Relaxed structures from a DFT study of these cases:
- Cl in place of one Ru atom 1.3 Å below the Al-terminated RuAl(100) surface
- Cl in place of one Ru atom 4.3 Å below the Al-terminated RuAl(100) surface

They can include metastable forms, forms that only their symmetry keeps from distorting, and reference structures, such as a clean host or a free molecule. Many lattices were held, and may come from another functional. Learned potentials proposed many of the starting structures, and made any amorphous part.

A slab (40 Al, 1 Cl and 31 Ru atoms), relaxed in rev-vdW-DF2 with the first 24 atoms held:
72
Lattice="8.4615 0 0 0 8.4615 0 0 0 25.5" pbc="T T F"
Al 0 0 5.5
Al 4.231 0 5.5
Al 2.115 2.115 5.5
Al 6.346 2.115 5.5
Al 0 4.231 5.5
Al 4.231 4.231 5.5
Al 2.115 6.346 5.5
Al 6.346 6.346 5.5
Ru 2.115 0 6.996
Ru 6.346 0 6.996
Ru 0 2.115 6.996
Ru 4.231 2.115 6.996
Ru 2.115 4.231 6.996
Ru 6.346 4.231 6.996
Ru 0 6.346 6.996
Ru 4.231 6.346 6.996
Al 0 0 8.492
Al 4.231 0 8.492
Al 2.115 2.115 8.492
Al 6.346 2.115 8.492
Al 0 4.231 8.492
Al 4.231 4.231 8.492
Al 2.115 6.346 8.492
Al 6.346 6.346 8.492
Ru 2.124 0 10.003
Ru 6.352 0 9.986
Ru 4.229 2.115 9.99
Ru 8.46 2.117 9.983
Ru 2.111 4.231 9.985
Ru 6.344 4.231 9.976
Ru 4.229 6.347 9.99
Ru 8.46 6.345 9.983
Al 0.053 0 11.463
Al 4.241 0 11.468
Al 2.103 2.101 11.47
Al 6.34 2.142 11.469
Al 4.241 4.231 11.464
Al 8.429 4.231 11.475
Al 6.34 6.32 11.468
Al 2.103 6.36 11.47
Ru 6.421 0 12.884
Ru 2.103 4.231 12.903
Ru 2.158 0.001 13.044
Ru 4.207 2.119 12.997
Ru 8.445 2.11 12.979
Ru 6.318 4.231 12.999
Ru 4.207 6.344 12.996
Ru 8.445 6.352 12.979
Al 4.517 0 14.29
Al 8.399 0.001 14.44
Al 6.339 2.104 14.448
Al 2.046 2.272 14.389
Al 8.429 4.231 14.44
Al 2.047 6.191 14.388
Al 6.339 6.359 14.448
Al 4.171 4.231 14.452
Cl 2.677 0.001 15.706
Ru 8.441 2.125 16.044
Ru 6.218 4.231 16.025
Ru 8.441 6.339 16.043
Ru 6.358 0.001 16.069
Ru 4.15 2.005 16.063
Ru 2.075 4.232 16.051
Ru 4.15 6.457 16.063
Al 0.138 0.001 17.247
Al 6.324 2.134 17.287
Al 4.154 4.231 17.277
Al 8.374 4.232 17.279
Al 6.325 6.329 17.287
Al 2.034 2.152 17.408
Al 2.034 6.311 17.407
Al 4.457 0.001 17.659

A slab (40 Al, 1 Cl and 31 Ru atoms), relaxed in rev-vdW-DF2 with the first 24 atoms held:
72
Lattice="8.4615 0 0 0 8.4615 0 0 0 25.5" pbc="T T F"
Al 0 0 5.5
Al 4.231 0 5.5
Al 2.115 2.115 5.5
Al 6.346 2.115 5.5
Al 0 4.231 5.5
Al 4.231 4.231 5.5
Al 2.115 6.346 5.5
Al 6.346 6.346 5.5
Ru 2.115 0 6.996
Ru 6.346 0 6.996
Ru 0 2.115 6.996
Ru 4.231 2.115 6.996
Ru 2.115 4.231 6.996
Ru 6.346 4.231 6.996
Ru 0 6.346 6.996
Ru 4.231 6.346 6.996
Al 0 0 8.492
Al 4.231 0 8.492
Al 2.115 2.115 8.492
Al 6.346 2.115 8.492
Al 0 4.231 8.492
Al 4.231 4.231 8.492
Al 2.115 6.346 8.492
Al 6.346 6.346 8.492
Ru 6.346 0.004 9.985
Ru 4.232 2.116 9.984
Ru 8.46 2.116 9.985
Ru 2.115 4.223 9.986
Ru 6.346 4.232 9.975
Ru 0.001 6.347 9.989
Ru 4.23 6.348 9.991
Ru 2.116 8.451 10.005
Al 0.015 0.01 11.469
Al 4.216 0.012 11.47
Al 2.117 2.059 11.462
Al 6.345 2.146 11.475
Al 4.258 4.236 11.468
Al 8.434 4.237 11.468
Al 2.115 6.335 11.468
Al 6.346 6.334 11.463
Ru 6.347 0.01 12.901
Ru 2.116 4.152 12.88
Ru 0.006 2.129 12.979
Ru 4.225 2.13 12.981
Ru 6.347 4.255 12.997
Ru 4.235 6.368 12.995
Ru 8.458 6.367 12.995
Ru 2.115 8.416 13.047
Al 2.115 6.054 14.287
Al 4.39 0.069 14.388
Al 8.303 0.069 14.389
Al 6.348 2.146 14.439
Al 2.115 2.179 14.44
Al 0.011 4.235 14.446
Al 4.221 4.237 14.447
Al 6.347 6.403 14.451
Cl 2.112 7.904 15.682
Ru 4.243 2.137 16.04
Ru 8.454 2.137 16.046
Ru 6.347 4.359 16.028
Ru 6.347 0.039 16.052
Ru 2.117 4.221 16.068
Ru 0.11 6.425 16.059
Ru 4.122 6.426 16.053
Al 2.118 1.978 17.246
Al 6.346 2.199 17.279
Al 4.247 4.252 17.288
Al 8.446 4.253 17.288
Al 6.347 6.422 17.278
Al 4.261 0.079 17.398
Al 8.43 0.079 17.404
Al 2.118 6.13 17.65

A slab (40 Al, 1 Cl and 31 Ru atoms), relaxed in rev-vdW-DF2 with the first 24 atoms held:
72
Lattice="8.4615 0 0 0 8.4615 0 0 0 25.5" pbc="T T F"
Al 0 0 5.5
Al 4.231 0 5.5
Al 2.115 2.115 5.5
Al 6.346 2.115 5.5
Al 0 4.231 5.5
Al 4.231 4.231 5.5
Al 2.115 6.346 5.5
Al 6.346 6.346 5.5
Ru 2.115 0 6.996
Ru 6.346 0 6.996
Ru 0 2.115 6.996
Ru 4.231 2.115 6.996
Ru 2.115 4.231 6.996
Ru 6.346 4.231 6.996
Ru 0 6.346 6.996
Ru 4.231 6.346 6.996
Al 0 0 8.492
Al 4.231 0 8.492
Al 2.115 2.115 8.492
Al 6.346 2.115 8.492
Al 0 4.231 8.492
Al 4.231 4.231 8.492
Al 2.115 6.346 8.492
Al 6.346 6.346 8.492
Ru 2.116 0.001 9.98
Ru 6.347 0 9.985
Ru 4.232 2.117 9.988
Ru 8.46 2.116 9.987
Ru 2.116 4.232 9.986
Ru 6.346 4.23 9.985
Ru 4.232 6.344 9.987
Ru 8.459 6.344 9.985
Al 4.244 0.001 11.468
Al 2.116 2.129 11.468
Al 6.345 2.125 11.486
Al 4.241 4.23 11.486
Al 8.453 4.228 11.483
Al 2.113 6.339 11.467
Al 6.344 6.338 11.484
Al 8.454 8.459 11.467
Ru 2.119 0.004 12.944
Ru 6.349 0.001 12.956
Ru 0.014 2.097 12.983
Ru 4.217 2.102 12.989
Ru 2.117 4.234 12.956
Ru 6.347 4.232 12.988
Ru 0.011 6.357 12.974
Ru 4.213 6.36 12.983
Al 0.01 0.004 14.448
Al 2.113 2.123 14.444
Al 6.352 2.098 14.442
Al 0.02 4.208 14.434
Al 4.213 4.237 14.442
Al 2.119 6.357 14.448
Al 6.324 6.366 14.434
Al 4.238 8.459 14.444
Ru 6.36 -0.001 16.01
Ru 0.02 2.074 16.049
Ru 4.223 2.108 16.028
Ru 2.114 4.245 16.01
Ru 6.345 4.229 15.99
Ru 0.005 6.351 15.955
Ru 4.189 6.366 16.05
Al 4.181 0.003 17.206
Al 2.118 2.066 17.205
Al 6.356 2.105 17.28
Al 0.006 4.238 17.256
Al 4.22 4.241 17.28
Al 2.067 6.412 17.287
Al 6.354 6.352 17.256
Al 0.066 8.414 17.286
Cl 1.347 7.691 19.273

A slab (40 Al, 1 Cl and 31 Ru atoms), relaxed in rev-vdW-DF2 with the first 24 atoms held:
72
Lattice="8.4615 0 0 0 8.4615 0 0 0 25.5" pbc="T T F"
Al 0 0 5.5
Al 4.231 0 5.5
Al 2.115 2.115 5.5
Al 6.346 2.115 5.5
Al 0 4.231 5.5
Al 4.231 4.231 5.5
Al 2.115 6.346 5.5
Al 6.346 6.346 5.5
Ru 2.115 0 6.996
Ru 6.346 0 6.996
Ru 0 2.115 6.996
Ru 4.231 2.115 6.996
Ru 2.115 4.231 6.996
Ru 6.346 4.231 6.996
Ru 0 6.346 6.996
Ru 4.231 6.346 6.996
Al 0 0 8.492
Al 4.231 0 8.492
Al 2.115 2.115 8.492
Al 6.346 2.115 8.492
Al 0 4.231 8.492
Al 4.231 4.231 8.492
Al 2.115 6.346 8.492
Al 6.346 6.346 8.492
Ru 0 2.166 9.922
Ru 4.231 6.337 9.929
Ru 4.231 2.098 9.991
Ru 2.11 4.224 10.009
Ru 6.351 4.224 10.009
Ru 0 6.371 10.046
Ru 2.119 8.447 10.004
Ru 6.342 8.447 10.004
Al 8.461 0.244 11.342
Al 2.277 6.299 11.423
Al 6.185 6.3 11.424
Al 2.123 2.103 11.496
Al 6.338 2.104 11.496
Al -0.001 4.139 11.474
Al 4.231 4.191 11.494
Al 4.23 8.43 11.505
Cl 0.004 6.782 12.691
Ru 4.23 2.028 13.014
Ru -0.001 2.112 13.033
Ru 2.121 4.204 13.009
Ru 6.34 4.205 13.009
Ru 4.23 6.305 13.032
Ru 2.058 8.408 12.992
Ru 6.401 8.41 12.992
Al 2.12 2.088 14.506
Al 6.341 2.09 14.506
Al 0 4.199 14.53
Al 4.23 4.185 14.509
Al 4.23 8.423 14.497
Al -0.001 0.12 14.627
Al 2.185 6.304 14.565
Al 6.277 6.304 14.564
Ru 0 2.124 16.13
Ru 4.23 2.086 16.066
Ru 2.107 4.215 16.074
Ru 6.354 4.215 16.075
Ru 0 6.344 16.096
Ru 4.231 6.323 16.114
Ru 2.107 8.431 16.077
Ru 6.354 8.431 16.075
Al 2.128 2.094 17.333
Al 6.333 2.094 17.332
Al 4.23 4.196 17.328
Al 4.231 8.444 17.33
Al 8.46 0 17.372
Al 0 4.237 17.359
Al 2.117 6.321 17.358
Al 6.345 6.321 17.357
